Relaxed structures: Fdd2 Y3Ge5(011) on Fm-3m Pd(100)

1 cell of Y3Ge5(011) on 8 of Pd(100), with [100] along [011]; the film is strained by −0.1% and −4.0% in the plane and +1.4% along its normal. The learned potential PET-MAD placed the film on the substrate, for up to three pairs of terminations. DFT then relaxed up to 6 Å on each side of the interface, with the rest of the substrate held and the rest of the film rigid, and the same atoms of each slab alone.

The interface (30 Ge, 48 Pd and 18 Y atoms), relaxed in r2SCAN+rVV10:
96
Lattice="5.5115 0 0 0 11.023 0 0 0 40.32" pbc="T T F"
Pd 1.38 1.379 7.071
Pd 4.136 1.379 7.071
Pd 1.38 4.134 7.071
Pd 4.136 4.134 7.071
Pd 1.38 6.89 7.071
Pd 4.136 6.89 7.071
Pd 1.38 9.646 7.071
Pd 4.136 9.646 7.071
Pd 0.001 0 8.99
Pd 2.757 0 8.99
Pd 0.001 2.756 8.99
Pd 2.757 2.756 8.99
Pd 0.001 5.512 8.99
Pd 2.757 5.512 8.99
Pd 0.001 8.267 8.99
Pd 2.757 8.267 8.99
Pd 1.379 1.379 10.922
Pd 4.135 1.379 10.922
Pd 1.379 4.135 10.922
Pd 4.135 4.135 10.922
Pd 1.379 6.891 10.922
Pd 4.135 6.891 10.922
Pd 1.379 9.646 10.922
Pd 4.135 9.646 10.922
Pd 5.502 0 12.847
Pd 5.501 2.754 12.844
Pd 0.013 5.511 12.847
Pd 0.014 8.266 12.844
Pd 2.751 0.003 12.867
Pd 2.742 2.752 12.863
Pd 2.764 5.515 12.867
Pd 2.773 8.263 12.864
Pd 1.31 1.38 14.807
Pd 4.108 1.389 14.823
Pd 1.351 4.128 14.821
Pd 4.142 4.117 14.81
Pd 1.407 6.901 14.824
Pd 4.206 6.892 14.807
Pd 1.374 9.629 14.81
Pd 4.165 9.639 14.821
Pd 2.842 5.462 16.719
Pd 2.674 10.973 16.719
Pd 2.625 2.767 16.805
Pd 2.892 8.278 16.804
Pd 5.386 2.818 16.905
Pd 0.059 5.496 16.866
Pd 0.13 8.33 16.909
Pd 5.457 11.008 16.864
Ge 3.939 1.286 18.302
Ge 1.578 6.798 18.302
Ge 1.23 1.449 18.45
Ge 4.286 6.96 18.451
Y 3.404 4.184 19.188
Y 2.118 9.696 19.188
Ge 0.658 3.509 19.972
Ge 4.865 9.021 19.969
Y 4.956 0.783 20.981
Y 0.564 6.294 20.981
Ge 2.139 0.195 21.849
Ge 3.381 5.707 21.85
Ge 4.74 3.562 22.023
Ge 0.782 9.072 22.022
Y 2.019 3.051 22.782
Y 3.504 8.565 22.782
Ge 3.803 0.817 23.733
Ge 1.712 6.34 23.733
Y 4.726 5.187 24.624
Y 0.798 10.698 24.627
Ge 0.347 2.518 25.121
Ge 5.176 8.027 25.119
Ge 2.033 4.462 25.438
Ge 3.495 9.977 25.443
Y 3.354 1.939 26.443
Y 2.168 7.454 26.442
Ge 4.866 6.838 27.348
Ge 0.654 1.327 27.353
Ge 3.449 4.769 27.529
Ge 2.072 10.28 27.529
Y 0.702 4.252 28.2
Y 4.823 9.76 28.198
Ge 4.42 2.176 29.178
Ge 1.1 7.685 29.182
Y 1.982 0.934 30.035
Y 3.541 6.446 30.033
Ge 2.331 3.771 30.676
Ge 3.187 9.283 30.668
Ge 4.842 0.224 30.82
Ge 0.683 5.735 30.823
Y 4.91 3.196 31.908
Y 0.611 8.709 31.911
Ge 0.588 0.616 33.046
Ge 2.154 2.589 32.986
Ge 4.932 6.129 33.045
Ge 3.366 8.099 32.979
Y 2.154 5.44 33.318
Y 3.37 10.952 33.313

The strained slab of Fdd2 Y3Ge5(011) alone (30 Ge and 18 Y atoms), relaxed in r2SCAN+rVV10:
48
Lattice="5.5115 0 0 0 11.023 0 0 0 28.8" pbc="T T F"
Ge 3.636 1.208 6.802
Ge 5.28 7.306 6.847
Y 3.44 3.932 7.943
Y 2.147 9.612 7.909
Ge 1.744 1.407 8.203
Ge 3.326 6.933 8.368
Ge 0.665 3.57 8.636
Ge 4.875 9.044 8.587
Y 4.764 0.73 9.613
Y 0.739 6.302 9.629
Ge 2.023 0.123 10.578
Ge 3.53 5.632 10.608
Ge 4.784 3.473 10.724
Ge 0.715 9.014 10.777
Y 2.034 3.037 11.449
Y 3.475 8.539 11.432
Ge 3.807 0.821 12.409
Ge 1.716 6.345 12.409
Y 4.73 5.191 13.3
Y 0.802 10.703 13.302
Ge 0.351 2.523 13.797
Ge 5.18 8.031 13.795
Ge 2.037 4.467 14.114
Ge 3.499 9.981 14.118
Y 3.358 1.944 15.119
Y 2.172 7.459 15.118
Ge 0.658 1.332 16.029
Ge 4.87 6.843 16.023
Ge 3.453 4.774 16.204
Ge 2.076 10.284 16.204
Y 0.706 4.256 16.876
Y 4.827 9.764 16.873
Ge 4.424 2.181 17.854
Ge 1.104 7.689 17.857
Y 1.986 0.939 18.71
Y 3.545 6.45 18.709
Ge 3.191 9.287 19.343
Ge 2.335 3.775 19.351
Ge 4.846 0.228 19.495
Ge 0.687 5.74 19.498
Y 4.914 3.2 20.584
Y 0.615 8.713 20.586
Ge 0.592 0.621 21.721
Ge 2.158 2.593 21.661
Ge 4.936 6.134 21.72
Ge 3.37 8.103 21.655
Y 2.158 5.444 21.993
Y 3.374 10.957 21.989

The interface (30 Ge, 48 Pd and 18 Y atoms), relaxed in r2SCAN+rVV10:
96
Lattice="5.5115 0 0 0 11.023 0 0 0 40.32" pbc="T T F"
Pd 1.38 1.379 6.718
Pd 4.136 1.379 6.718
Pd 1.38 4.134 6.718
Pd 4.136 4.134 6.718
Pd 1.38 6.89 6.718
Pd 4.136 6.89 6.718
Pd 1.38 9.646 6.718
Pd 4.136 9.646 6.718
Pd 0.001 0 8.637
Pd 2.757 0 8.637
Pd 0.001 2.756 8.637
Pd 2.757 2.756 8.637
Pd 0.001 5.512 8.637
Pd 2.757 5.512 8.637
Pd 0.001 8.267 8.637
Pd 2.757 8.267 8.637
Pd 1.379 1.379 10.569
Pd 4.135 1.379 10.569
Pd 1.379 4.135 10.569
Pd 4.135 4.135 10.569
Pd 1.379 6.891 10.569
Pd 4.135 6.891 10.569
Pd 1.379 9.646 10.569
Pd 4.135 9.646 10.569
Pd 0.007 0.002 12.508
Pd 2.771 0.007 12.505
Pd 2.762 2.756 12.507
Pd 5.509 2.757 12.504
Pd 2.755 5.513 12.505
Pd 5.504 5.518 12.506
Pd 0.002 8.266 12.508
Pd 2.765 8.267 12.502
Pd 1.368 4.138 14.432
Pd 1.403 9.645 14.429
Pd 1.391 1.387 14.466
Pd 4.155 1.383 14.464
Pd 4.123 4.137 14.479
Pd 1.382 6.896 14.471
Pd 4.122 6.891 14.463
Pd 4.151 9.644 14.479
Pd 0.018 2.789 16.503
Pd 2.739 2.754 16.464
Pd 2.695 5.502 16.488
Pd 5.491 5.506 16.464
Pd 0.03 8.264 16.45
Pd 2.763 8.303 16.521
Pd 0.082 11.017 16.463
Pd 2.792 11.015 16.463
Ge 1.408 1.381 18.012
Ge 4.047 4.139 17.967
Ge 1.359 6.906 17.981
Ge 4.278 9.653 17.969
Y 4.157 1.361 18.63
Y 4.13 6.87 18.673
Y 1.014 4.059 19.575
Y 1.904 9.645 19.631
Ge 1.002 6.833 20.61
Ge 3.63 3.434 20.71
Ge 4.834 8.932 20.734
Ge 2.076 1.326 20.807
Y 4.924 0.843 21.854
Y 3.598 6.337 21.87
Ge 5.293 4.088 22.597
Ge 3.19 9.626 22.595
Y 2.286 3.034 23.568
Y 0.703 8.546 23.565
Ge 1.153 0.363 24.061
Ge 1.835 5.877 24.063
Ge 4.983 2.313 24.384
Ge 3.521 7.821 24.379
Y 4.843 5.298 25.384
Y 3.656 10.813 25.384
Ge 2.142 4.686 26.294
Ge 0.843 10.197 26.289
Ge 3.56 2.616 26.47
Ge 4.937 8.128 26.47
Y 0.8 2.096 27.139
Y 2.189 7.611 27.142
Ge 0.444 5.458 28.117
Ge 2.536 10.957 28.117
Y 3.43 4.292 28.981
Y 5.068 9.803 28.979
Ge 4.605 1.625 29.496
Ge 3.888 7.134 29.504
Ge 0.728 3.578 29.802
Ge 2.26 9.088 29.806
Y 2.125 1.087 30.827
Y 0.86 6.601 30.826
Ge 4.993 0.403 31.748
Ge 3.502 5.915 31.751
Ge 2 3.939 31.91
Ge 0.985 9.454 31.909
Y 4.742 3.248 32.515
Y 3.757 8.759 32.52
Ge 3.547 0.56 33.626
Ge 4.948 6.075 33.631

The strained slab of Fdd2 Y3Ge5(011) alone (30 Ge and 18 Y atoms), relaxed in r2SCAN+rVV10:
48
Lattice="5.5115 0 0 0 11.023 0 0 0 28.8" pbc="T T F"
Y 3.64 1.827 6.764
Y 4.918 7.339 6.763
Ge 3.608 4.715 7.024
Ge 4.95 10.226 7.024
Ge 0.932 1.2 7.129
Ge 2.115 6.712 7.128
Y 0.834 4.068 8.274
Y 2.213 9.58 8.274
Ge 3.548 3.438 9.253
Ge 5.01 8.95 9.252
Ge 2.2 1.323 9.408
Ge 0.847 6.835 9.407
Y 4.983 0.843 10.063
Y 3.576 6.353 10.062
Ge 5.29 4.136 11.049
Ge 3.269 9.649 11.049
Y 2.316 3.021 11.943
Y 0.733 8.532 11.94
Ge 1.183 0.349 12.435
Ge 1.865 5.864 12.437
Ge 5.013 2.299 12.758
Ge 3.551 7.808 12.754
Y 4.872 5.285 13.759
Y 3.686 10.799 13.758
Ge 2.172 4.673 14.669
Ge 0.873 10.184 14.664
Ge 3.59 2.602 14.844
Ge 4.967 8.114 14.844
Y 0.83 2.082 15.513
Y 2.22 7.597 15.516
Ge 0.474 5.444 16.491
Ge 2.566 10.944 16.491
Y 3.46 4.279 17.355
Y 5.098 9.79 17.354
Ge 4.635 1.611 17.87
Ge 3.918 7.12 17.878
Ge 0.758 3.565 18.176
Ge 2.29 9.075 18.18
Y 2.155 1.073 19.201
Y 0.889 6.587 19.201
Ge 5.023 0.389 20.122
Ge 3.532 5.901 20.125
Ge 2.03 3.925 20.284
Ge 1.015 9.44 20.284
Y 4.772 3.235 20.889
Y 3.786 8.745 20.895
Ge 3.577 0.547 22
Ge 4.978 6.061 22.005
